Relaxed structures from a DFT study of a Ga dangling bond (backed by three N) near the interface of SiO2 on the polar faces of GaN

They can include metastable forms and reference structures, such as a clean host or a free molecule. Learned potentials proposed many of the starting structures, and made any amorphous part.

A reaction's end (Ga79H6N75O73Si33), relaxed in r2SCAN:
266
Lattice="11.4786 0 0 -0.4415 11.4701 0 0.483 -0.349 25.1699" pbc="T T T"
N 2.287 8.869 0.434
N 8.447 7.225 0.507
N 4.581 11.131 0.596
N 9.365 4.205 0.697
N 6.235 4.903 0.741
N 3.208 5.755 0.714
N 0.102 6.501 0.712
N 5.398 8.03 0.683
N 1.876 0.483 0.844
N 0.996 3.493 0.845
N 10.697 9.585 0.822
N 7.708 10.37 0.831
N 10.3 1.209 0.902
N 7.181 1.946 0.89
N 4.095 2.746 0.961
Ga 4.059 9.367 1.215
Ga 3.707 0.905 1.343
Ga 7.999 5.455 1.266
Ga 1.864 7.082 1.263
Ga 10.24 7.757 1.252
Ga 7.184 8.567 1.324
Ga 1.015 10.112 1.318
Ga 6.745 0.132 1.376
Ga 8.96 2.453 1.43
Ga 2.748 4.019 1.437
Ga 11.107 4.761 1.36
Ga 4.982 6.223 1.371
Ga 0.55 1.727 1.494
Ga 5.865 3.208 1.521
Ga 9.44 10.909 1.487
N 1.88 7.067 3.245
N 10.234 7.798 3.241
N 4.074 9.338 3.215
N 6.734 0.143 3.335
N 3.666 0.914 3.323
N 11.13 4.747 3.317
N 8.041 5.52 3.255
N 4.968 6.278 3.311
N 7.171 8.558 3.276
N 1.007 10.091 3.278
N 0.569 1.702 3.413
N 8.933 2.462 3.381
N 5.852 3.215 3.433
N 2.751 4.002 3.369
N 9.4 10.867 3.41
Ga 0.104 6.546 3.904
Ga 8.49 7.285 3.935
Ga 5.394 8.07 3.922
Ga 2.332 8.833 3.929
Ga 10.726 9.563 3.942
Ga 1.9 0.401 3.955
Ga 10.272 1.195 4.011
Ga 7.172 1.922 4.004
Ga 4.069 2.703 3.999
Ga 0.984 3.498 3.994
Ga 9.358 4.264 3.958
Ga 6.297 5.021 3.981
Ga 3.197 5.796 3.952
Ga 7.616 10.338 3.962
Ga 4.527 11.1 3.955
N 1.886 0.404 5.905
N 7.155 1.937 5.94
N 4.065 2.717 5.949
N 0.984 3.485 5.925
N 9.354 4.269 5.909
N 6.284 5.027 5.929
N 3.208 5.791 5.9
N 0.109 6.545 5.877
N 8.488 7.301 5.902
N 5.404 8.069 5.895
N 2.334 8.838 5.891
N 10.731 9.581 5.897
N 7.612 10.346 5.916
N 4.527 11.108 5.92
N 10.269 1.19 5.954
Ga 0.58 1.689 6.548
Ga 8.921 2.474 6.527
Ga 11.133 4.755 6.527
Ga 1.882 7.056 6.528
Ga 10.256 7.813 6.535
Ga 9.391 10.849 6.522
Ga 6.734 0.151 6.566
Ga 3.639 0.917 6.553
Ga 5.844 3.239 6.559
Ga 2.74 4.019 6.556
Ga 8.034 5.53 6.586
Ga 4.961 6.293 6.585
Ga 7.164 8.572 6.561
Ga 4.091 9.329 6.577
Ga 1.011 10.103 6.556
N 6.743 0.162 8.525
N 3.638 0.927 8.504
N 0.594 1.674 8.501
N 8.902 2.476 8.453
N 5.839 3.253 8.509
N 2.716 4.035 8.492
N 11.13 4.73 8.469
N 1.887 7.055 8.465
N 10.245 7.832 8.499
N 7.167 8.585 8.529
N 1.02 10.116 8.525
N 9.401 10.852 8.469
N 8.018 5.529 8.554
N 4.963 6.291 8.553
N 4.101 9.33 8.55
Ga 10.252 1.207 9.002
Ga 0.124 6.527 9.047
Ga 7.154 1.968 9.139
Ga 4.044 2.755 9.067
Ga 0.979 3.465 9.149
Ga 9.361 4.236 9.117
Ga 10.741 9.617 9.13
Ga 4.527 11.145 9.131
Ga 1.905 0.414 9.214
Ga 3.182 5.797 9.229
Ga 8.475 7.31 9.164
Ga 5.431 8.048 9.215
Ga 2.308 8.802 9.176
Ga 7.651 10.367 9.16
Ga 6.249 5.009 9.252
N 10.222 1.227 10.882
N 0.083 6.515 10.943
N 3.998 2.788 10.951
N 7.126 1.975 11.093
N 0.92 3.421 11.14
N 9.349 4.208 11.055
N 3.184 5.792 11.149
N 2.341 8.814 11.114
N 7.723 10.394 11.11
N 4.527 11.168 11.118
N 8.477 7.323 11.166
N 5.458 8.074 11.238
N 10.795 9.607 11.157
N 1.933 0.43 11.273
N 6.239 4.99 11.281
Ga 10.302 7.798 11.424
Ga 4.089 9.356 11.49
Ga 11.11 4.774 11.558
Ga 6.78 0.18 11.707
Ga 3.747 1.076 11.733
Ga 0.443 1.591 11.66
Ga 8.915 2.432 11.689
Ga 5.724 3.148 11.733
Ga 8.054 5.486 11.75
Ga 9.512 10.961 11.655
Ga 2.705 4.019 11.796
Ga 7.229 8.655 11.888
Ga 1.101 10.065 11.918
Ga 4.881 6.283 11.964
Ga 1.821 7.024 12.106
O 10.96 0.299 13.162
O 4.907 2.063 13.208
H 2.656 3.836 13.312
O 11.162 5.375 13.415
O 6.672 -0.119 13.458
O 9.023 2.031 13.464
O 8.503 5.329 13.486
H 0.468 6.059 13.47
O 7.393 8.957 13.68
O 1.468 9.828 13.675
O 4.829 6.313 13.801
Si 9.868 0.91 14.262
Si 9.799 5.389 14.388
Si 7.083 10.377 14.409
Si 4.995 2.426 14.812
O 3.187 8.064 14.848
O 8.514 11.123 14.755
O 6.153 3.59 14.884
Si 2.404 9.484 14.927
O 3.572 10.624 14.953
Si 3.94 6.653 15.108
O 3.543 2.942 15.312
O 9.973 4.107 15.306
O 2.792 5.493 15.328
O 9.828 6.739 15.289
O 10.67 1.578 15.501
O 6.123 10.249 15.724
O 5.423 1.194 15.755
O 0.972 3.496 15.764
Si 2.506 4.018 15.936
O 7.523 5.752 15.989
Si 4.745 11.071 15.983
Si 10.921 3.069 16.09
Si 6.866 4.251 16.189
O 1.575 9.508 16.304
Si 8.661 6.869 16.419
O 4.812 6.767 16.518
O 8.3 8.447 16.61
O 7.913 3.191 16.811
O 10.545 9.868 16.873
O 5.679 4.438 17.279
O 2.711 4.087 17.513
Si 0.54 9.574 17.514
Si 9.064 9.6 17.484
O 4.219 10.782 17.485
O 10.396 3.124 17.638
O 8.13 10.91 17.701
Si 5.319 5.924 17.834
O 9.206 6.397 17.869
Si 8.833 3.1 18.151
O 0.55 8.161 18.331
O 0.978 10.787 18.516
O 6.672 6.413 18.639
O 8.535 1.74 18.948
Si 2.805 4.851 18.913
O 4.127 5.801 18.916
Si 4.863 -0.215 19.021
Si 8.005 0.22 19.03
O 9.396 9.119 19.003
O 8.399 4.323 19.138
Si 8.192 5.933 19.056
O 6.417 0.176 19.157
O 1.507 5.784 19.16
O 4.012 1.145 19.278
Si 1.021 7.262 19.599
Si 1.206 -0.156 20.043
O 2.925 3.645 19.959
O 3.994 10.024 20.007
O 1.667 1.378 20.285
Si 3.143 2.085 20.285
O 2.288 7.996 20.278
Si 9.463 10.043 20.345
O 8.63 6.608 20.45
O 8.136 10.956 20.363
O 10.687 11.097 20.402
O 11.268 7.043 20.652
Si 2.855 9.352 20.956
O 1.642 10.418 21.058
Si 9.814 7.319 21.3
O 9.586 8.914 21.476
O 3.97 2.189 21.665
O 5.347 0.035 22.327
O 3.243 8.942 22.486
Si 4.836 1.473 22.805
O 9.67 6.731 22.829
O 5.741 8.961 23.396
O 4.908 4.465 23.509
O 11.064 4.584 23.539
O 1.109 7.658 23.505
O 6.05 2.237 23.572
O 9.766 2.234 23.615
O 8.356 4.417 23.624
O 2.319 5.055 23.553
O 1.115 1.205 23.724
O 6.976 6.57 23.651
O 7.783 -0.24 23.794
O 4.278 6.912 23.792
O 8.337 8.645 23.801
Si 2.273 8.713 23.786
Ga 5.597 10.698 23.774
O 9.909 10.665 23.814
O 3.696 1.036 23.945
Ga 0.751 5.906 23.922
Si 8.531 7.059 23.934
O 1.623 10.212 23.872
Si 9.783 3.774 24.042
Ga 6.597 4.009 23.963
Ga 10.85 0.905 24.099
Si 3.769 5.389 24.087
Si 5.734 7.563 24.082
Si 8.443 10.178 24.229
Si 2.303 0.29 24.254
H 7.633 1.566 25.033
H 1.489 3.093 24.991
H 11.126 9.355 24.975
H 4.655 2.426 25.115

A reaction's end (Ga79H6N75O73Si33), relaxed in r2SCAN:
266
Lattice="11.4786 0 0 -0.4415 11.4701 0 0.483 -0.349 25.1699" pbc="T T T"
N 2.3 8.852 0.441
N 8.457 7.205 0.516
N 4.591 11.117 0.61
N 9.378 4.185 0.705
N 3.22 5.736 0.723
N 0.115 6.484 0.721
N 5.408 8.014 0.693
N 6.246 4.884 0.751
N 10.707 9.566 0.831
N 7.718 10.357 0.849
N 1.885 0.465 0.851
N 10.311 1.191 0.912
N 7.194 1.928 0.903
N 1.006 3.471 0.854
N 4.107 2.725 0.971
Ga 4.069 9.35 1.224
Ga 8.011 5.435 1.274
Ga 1.877 7.066 1.271
Ga 10.25 7.738 1.261
Ga 7.195 8.551 1.332
Ga 1.026 10.092 1.323
Ga 6.755 0.116 1.392
Ga 3.715 0.885 1.357
Ga 8.974 2.434 1.443
Ga 2.759 3.999 1.443
Ga 11.119 4.742 1.367
Ga 4.995 6.205 1.378
Ga 0.561 1.706 1.506
Ga 5.877 3.189 1.531
Ga 9.451 10.891 1.5
N 10.247 7.776 3.25
N 4.087 9.318 3.225
N 3.674 0.891 3.337
N 11.142 4.724 3.325
N 8.055 5.496 3.263
N 4.982 6.256 3.319
N 1.894 7.047 3.254
N 7.186 8.537 3.285
N 1.018 10.071 3.285
N 6.748 0.121 3.352
N 0.579 1.678 3.426
N 8.948 2.438 3.395
N 5.864 3.191 3.444
N 2.762 3.978 3.375
N 9.414 10.845 3.423
Ga 0.116 6.523 3.91
Ga 8.503 7.261 3.943
Ga 5.409 8.05 3.928
Ga 2.344 8.816 3.936
Ga 1.908 0.376 3.972
Ga 10.284 1.17 4.032
Ga 7.187 1.9 4.017
Ga 4.079 2.679 4.008
Ga 0.995 3.474 4.004
Ga 9.371 4.24 3.97
Ga 6.311 4.997 3.987
Ga 3.212 5.771 3.954
Ga 10.739 9.54 3.953
Ga 7.632 10.315 3.978
Ga 4.54 11.079 3.966
N 1.892 0.376 5.926
N 0.994 3.458 5.935
N 9.368 4.24 5.921
N 6.301 4.998 5.935
N 3.226 5.759 5.901
N 0.124 6.518 5.883
N 8.502 7.272 5.907
N 5.423 8.046 5.902
N 2.347 8.824 5.899
N 10.745 9.552 5.907
N 7.632 10.318 5.934
N 4.543 11.085 5.931
N 10.283 1.159 5.978
N 7.171 1.91 5.953
N 4.074 2.689 5.959
Ga 8.936 2.447 6.546
Ga 11.145 4.727 6.538
Ga 1.904 7.034 6.511
Ga 10.268 7.786 6.544
Ga 6.753 0.123 6.577
Ga 3.649 0.888 6.564
Ga 0.592 1.667 6.574
Ga 5.855 3.211 6.563
Ga 2.748 3.99 6.563
Ga 8.051 5.504 6.599
Ga 4.981 6.267 6.579
Ga 7.185 8.542 6.577
Ga 4.109 9.306 6.579
Ga 1.013 10.075 6.582
Ga 9.412 10.814 6.553
N 1.928 7.037 8.439
N 6.763 0.128 8.534
N 3.642 0.892 8.516
N 0.606 1.659 8.531
N 8.92 2.444 8.474
N 5.843 3.219 8.511
N 2.717 4.002 8.505
N 11.14 4.706 8.482
N 4.987 6.264 8.543
N 10.261 7.789 8.498
N 7.196 8.547 8.544
N 9.433 10.801 8.504
N 8.031 5.5 8.564
N 4.126 9.306 8.555
N 1.015 10.083 8.56
Ga 10.267 1.164 9.025
Ga 0.159 6.512 9.008
Ga 7.163 1.939 9.141
Ga 4.048 2.719 9.073
Ga 9.371 4.211 9.138
Ga 4.544 11.122 9.136
Ga 1.906 0.387 9.237
Ga 0.975 3.451 9.194
Ga 6.263 4.975 9.247
Ga 3.213 5.764 9.186
Ga 8.51 7.275 9.207
Ga 5.459 8.018 9.215
Ga 2.334 8.786 9.151
Ga 10.746 9.534 9.216
Ga 7.673 10.331 9.177
N 10.232 1.175 10.903
N 0.225 6.513 10.873
N 3.986 2.751 10.957
N 7.125 1.947 11.09
N 9.356 4.197 11.077
N 3.225 5.757 11.11
N 2.373 8.79 11.101
N 7.74 10.357 11.126
N 4.534 11.142 11.12
N 0.9 3.421 11.219
N 8.509 7.261 11.186
N 5.484 8.042 11.238
N 1.928 0.397 11.295
N 6.215 4.946 11.261
N 10.791 9.478 11.258
Ga 4.127 9.331 11.493
Ga 11.105 4.834 11.611
Ga 6.799 0.151 11.711
Ga 0.433 1.565 11.715
Ga 8.921 2.407 11.676
Ga 5.719 3.11 11.735
Ga 10.35 7.586 11.679
Ga 9.537 10.898 11.689
Ga 3.747 1.039 11.75
Ga 2.718 3.991 11.803
Ga 8.016 5.44 11.777
Ga 1.893 6.99 11.796
Ga 7.271 8.609 11.898
Ga 1.095 10.025 11.927
Ga 4.913 6.258 11.967
O 10.632 6.033 13.063
O 10.963 0.32 13.196
O 4.884 2.035 13.215
H 2.731 3.932 13.327
H 1.679 6.925 13.304
O 8.94 1.984 13.441
O 6.65 -0.167 13.454
O 8.181 5.299 13.568
O 7.406 8.93 13.692
O 1.471 9.764 13.673
O 4.806 6.361 13.793
Si 9.605 5.572 14.25
Si 9.827 0.921 14.263
Si 7.078 10.35 14.413
Si 4.965 2.419 14.818
O 8.504 11.112 14.758
O 6.065 3.631 14.875
O 3.177 8.076 14.908
O 10.139 4.241 14.971
Si 2.394 9.491 14.951
O 3.552 10.643 14.965
Si 3.939 6.666 15.124
O 3.515 2.909 15.341
O 2.821 5.484 15.331
O 9.629 6.824 15.279
O 10.586 1.673 15.477
O 0.984 3.498 15.684
O 6.107 10.233 15.721
O 5.439 1.196 15.752
Si 10.896 3.2 15.941
Si 2.496 4.018 15.936
O 7.377 5.836 16.037
Si 4.743 11.076 15.985
Si 6.784 4.308 16.166
O 1.546 9.558 16.313
Si 8.526 6.941 16.442
O 4.795 6.781 16.538
O 7.91 3.288 16.707
O 8.193 8.519 16.659
O 10.507 9.868 16.86
O 5.628 4.435 17.302
O 10.356 3.347 17.48
O 2.625 4.102 17.523
Si 0.5 9.585 17.516
Si 9.027 9.647 17.491
O 4.234 10.797 17.494
O 8.116 10.971 17.683
Si 5.276 5.928 17.856
O 9.124 6.467 17.87
Si 8.825 3.198 18.052
O 0.524 8.158 18.307
O 0.918 10.786 18.541
O 6.608 6.425 18.688
O 8.577 1.815 18.832
Si 2.751 4.86 18.925
O 4.067 5.815 18.917
Si 4.879 -0.184 19.025
Si 8.013 0.311 18.995
O 9.379 9.19 19.014
O 6.423 0.269 19.146
O 8.36 4.359 19.094
Si 8.142 5.968 19.064
O 1.462 5.795 19.209
O 3.992 1.152 19.281
Si 0.994 7.294 19.599
O 2.912 3.653 19.968
O 4.031 10.042 20.01
Si 1.199 -0.144 20.069
O 2.27 8.044 20.246
O 1.646 1.398 20.286
Si 3.129 2.093 20.292
O 8.151 11.073 20.341
Si 9.435 10.098 20.364
O 8.603 6.619 20.46
O 10.699 11.095 20.49
O 11.236 7.13 20.656
Si 2.876 9.373 20.947
O 1.689 10.465 21.066
Si 9.774 7.359 21.303
O 9.482 8.946 21.483
O 3.962 2.182 21.671
O 5.351 0.027 22.336
O 3.251 8.926 22.471
Si 4.836 1.467 22.808
O 9.664 6.747 22.826
O 5.735 8.953 23.411
O 4.921 4.461 23.511
O 11.064 4.584 23.544
O 1.127 7.641 23.508
O 6.051 2.229 23.575
O 9.78 2.222 23.621
O 8.365 4.408 23.635
O 2.328 5.035 23.565
O 1.121 1.183 23.732
O 6.976 6.556 23.658
O 7.79 -0.253 23.806
O 4.278 6.903 23.804
O 8.323 8.63 23.834
Si 2.293 8.696 23.781
O 9.915 10.646 23.829
Ga 5.602 10.692 23.784
Ga 0.763 5.893 23.93
Si 8.531 7.044 23.944
O 1.643 10.194 23.876
O 3.701 1.027 23.953
Si 9.793 3.761 24.05
Ga 6.606 3.996 23.97
Ga 10.857 0.887 24.107
Si 3.777 5.375 24.095
Si 5.737 7.552 24.091
Si 8.447 10.164 24.247
Si 2.313 0.273 24.26
H 7.647 1.546 25.046
H 1.499 3.069 25
H 11.134 9.338 24.984
H 4.669 2.4 25.126

A reaction's end (Ga79H6N75O73Si33), relaxed in HSE06:
266
Lattice="11.4786 0 0 -0.4415 11.4701 0 0.483 -0.349 25.1699" pbc="T T T"
N 2.305 8.861 0.446
N 8.459 7.218 0.513
N 4.593 11.127 0.616
N 9.381 4.197 0.707
N 3.224 5.744 0.722
N 0.119 6.493 0.726
N 5.411 8.024 0.698
N 6.247 4.892 0.751
N 10.71 9.577 0.833
N 1.89 0.473 0.855
N 10.311 1.202 0.914
N 7.196 1.937 0.908
N 1.009 3.48 0.857
N 7.719 10.365 0.856
N 4.109 2.732 0.973
Ga 4.073 9.361 1.226
Ga 8.012 5.446 1.268
Ga 1.881 7.074 1.27
Ga 10.254 7.748 1.259
Ga 7.198 8.559 1.331
Ga 1.029 10.101 1.322
Ga 6.757 0.126 1.395
Ga 3.717 0.895 1.361
Ga 8.975 2.445 1.443
Ga 2.763 4.006 1.441
Ga 11.122 4.752 1.368
Ga 4.997 6.214 1.376
Ga 0.562 1.715 1.504
Ga 5.877 3.198 1.531
Ga 9.454 10.902 1.499
N 10.249 7.785 3.248
N 4.089 9.327 3.225
N 3.676 0.9 3.339
N 11.144 4.733 3.325
N 8.056 5.506 3.258
N 4.984 6.266 3.317
N 1.896 7.056 3.253
N 7.188 8.545 3.283
N 1.02 10.079 3.284
N 6.749 0.13 3.353
N 0.58 1.687 3.423
N 8.949 2.448 3.394
N 5.865 3.201 3.443
N 2.764 3.987 3.373
N 9.415 10.855 3.421
Ga 0.118 6.532 3.905
Ga 8.504 7.27 3.938
Ga 5.411 8.059 3.925
Ga 2.346 8.825 3.933
Ga 10.74 9.55 3.948
Ga 1.908 0.386 3.968
Ga 10.286 1.179 4.026
Ga 7.188 1.91 4.013
Ga 4.081 2.689 4.005
Ga 0.997 3.483 3.999
Ga 9.372 4.251 3.965
Ga 6.313 5.007 3.982
Ga 3.213 5.78 3.95
Ga 7.634 10.324 3.973
Ga 4.541 11.088 3.964
N 1.892 0.386 5.92
N 7.172 1.921 5.947
N 0.995 3.467 5.929
N 9.368 4.25 5.915
N 6.302 5.008 5.928
N 3.226 5.768 5.896
N 0.124 6.527 5.878
N 8.503 7.281 5.901
N 5.423 8.055 5.897
N 2.348 8.833 5.894
N 10.745 9.561 5.901
N 7.633 10.327 5.928
N 4.543 11.094 5.927
N 10.284 1.168 5.972
N 4.075 2.698 5.954
Ga 8.937 2.457 6.537
Ga 11.145 4.737 6.529
Ga 1.903 7.042 6.504
Ga 10.268 7.795 6.536
Ga 9.413 10.823 6.544
Ga 6.754 0.133 6.567
Ga 3.649 0.897 6.555
Ga 0.592 1.677 6.565
Ga 5.856 3.222 6.555
Ga 2.748 3.999 6.555
Ga 8.051 5.514 6.591
Ga 4.981 6.276 6.571
Ga 7.186 8.551 6.569
Ga 4.11 9.315 6.572
Ga 1.013 10.085 6.573
N 1.925 7.046 8.431
N 6.763 0.138 8.523
N 3.641 0.901 8.506
N 0.605 1.668 8.521
N 8.919 2.454 8.463
N 5.842 3.229 8.501
N 2.716 4.011 8.495
N 11.138 4.716 8.472
N 4.987 6.272 8.534
N 10.26 7.798 8.49
N 7.196 8.556 8.533
N 4.125 9.315 8.548
N 1.014 10.092 8.549
N 9.433 10.81 8.493
N 8.03 5.51 8.554
Ga 10.267 1.173 9.009
Ga 0.156 6.52 8.998
Ga 7.162 1.948 9.126
Ga 4.048 2.729 9.058
Ga 9.37 4.221 9.125
Ga 2.33 8.796 9.138
Ga 4.545 11.133 9.12
Ga 1.905 0.395 9.224
Ga 0.974 3.46 9.182
Ga 6.262 4.985 9.238
Ga 3.212 5.773 9.174
Ga 8.509 7.284 9.196
Ga 5.46 8.025 9.202
Ga 10.746 9.543 9.204
Ga 7.672 10.341 9.162
N 10.231 1.184 10.885
N 3.985 2.76 10.942
N 0.219 6.521 10.864
N 7.122 1.957 11.073
N 9.353 4.207 11.062
N 3.224 5.767 11.097
N 2.371 8.802 11.086
N 7.74 10.37 11.109
N 4.532 11.151 11.103
N 0.894 3.43 11.203
N 8.506 7.271 11.173
N 5.482 8.052 11.221
N 10.79 9.487 11.244
N 1.927 0.406 11.28
N 6.214 4.956 11.25
Ga 4.126 9.341 11.463
Ga 11.1 4.844 11.599
Ga 6.797 0.161 11.691
Ga 3.745 1.048 11.727
Ga 0.433 1.574 11.691
Ga 8.92 2.416 11.654
Ga 5.717 3.12 11.717
Ga 10.345 7.597 11.662
Ga 9.537 10.909 11.669
Ga 2.713 3.999 11.782
Ga 8.017 5.45 11.766
Ga 1.891 7.001 11.775
Ga 7.268 8.623 11.879
Ga 1.094 10.034 11.918
Ga 4.91 6.268 11.955
O 10.624 6.042 13.051
O 10.959 0.334 13.171
O 4.874 2.058 13.201
H 2.721 3.933 13.311
H 1.67 6.94 13.289
O 6.646 -0.149 13.432
O 8.95 1.999 13.417
O 8.186 5.305 13.555
O 7.397 8.956 13.669
O 1.482 9.767 13.661
O 4.784 6.384 13.78
Si 9.827 0.935 14.239
Si 9.603 5.578 14.241
Si 7.072 10.373 14.39
O 8.499 11.131 14.729
Si 4.95 2.423 14.806
O 6.052 3.63 14.884
O 3.149 8.066 14.926
O 10.141 4.253 14.966
Si 2.381 9.486 14.951
O 3.547 10.625 14.975
Si 3.924 6.663 15.117
O 3.501 2.91 15.329
O 2.812 5.476 15.308
O 9.614 6.822 15.276
O 10.585 1.682 15.453
O 5.413 1.195 15.733
O 0.975 3.499 15.686
O 6.109 10.253 15.7
Si 10.888 3.203 15.932
Si 2.486 4.02 15.926
O 7.369 5.827 16.035
Si 4.74 11.077 15.978
Si 6.774 4.302 16.171
O 1.52 9.562 16.302
Si 8.515 6.93 16.442
O 4.782 6.762 16.531
O 7.9 3.285 16.71
O 8.184 8.505 16.671
O 10.492 9.854 16.86
O 5.625 4.43 17.309
O 10.345 3.337 17.469
O 2.62 4.118 17.509
Si 0.485 9.579 17.511
Si 9.016 9.635 17.497
O 4.253 10.8 17.493
O 8.107 10.958 17.689
Si 5.269 5.922 17.852
O 9.113 6.45 17.865
Si 8.818 3.191 18.049
O 0.526 8.156 18.304
O 0.897 10.784 18.53
O 6.601 6.416 18.684
O 8.572 1.808 18.824
Si 2.747 4.857 18.918
O 4.063 5.809 18.915
Si 4.886 -0.192 19.026
Si 8.013 0.306 18.997
O 9.378 9.19 19.016
O 8.357 4.349 19.094
Si 8.133 5.956 19.06
O 6.426 0.259 19.162
O 1.46 5.791 19.211
O 3.999 1.142 19.284
Si 0.99 7.289 19.596
O 2.908 3.64 19.946
O 4.03 10.033 20.005
Si 1.197 -0.151 20.058
O 2.267 8.034 20.242
O 1.652 1.387 20.277
Si 3.131 2.085 20.283
O 8.159 11.077 20.341
O 8.601 6.613 20.45
Si 9.436 10.098 20.362
O 10.701 11.09 20.49
O 11.229 7.129 20.648
Si 2.873 9.362 20.937
O 1.686 10.451 21.044
Si 9.766 7.358 21.292
O 9.478 8.943 21.474
O 3.958 2.186 21.663
O 5.351 0.046 22.352
O 3.246 8.922 22.462
Si 4.829 1.484 22.808
O 9.649 6.758 22.817
O 5.728 8.966 23.424
O 4.934 4.5 23.503
O 1.137 7.65 23.524
O 9.794 2.242 23.622
O 6.035 2.255 23.574
O 8.367 4.42 23.645
O 11.061 4.608 23.551
O 2.338 5.048 23.569
O 1.122 1.181 23.745
O 6.975 6.573 23.663
O 7.79 -0.243 23.824
O 4.275 6.925 23.817
O 8.319 8.643 23.838
Si 2.305 8.701 23.784
Ga 5.604 10.706 23.791
O 9.909 10.657 23.844
Ga 0.775 5.902 23.935
Si 8.528 7.058 23.943
O 1.669 10.203 23.879
O 3.697 1.048 23.954
Ga 6.607 4.012 23.968
Ga 10.856 0.898 24.109
Si 9.797 3.779 24.053
Si 3.785 5.394 24.096
Si 5.738 7.566 24.099
Si 2.319 0.281 24.266
Si 8.445 10.173 24.259
H 1.502 3.076 25.006
H 11.136 9.349 24.988
H 7.649 1.553 25.054
H 4.673 2.398 25.129
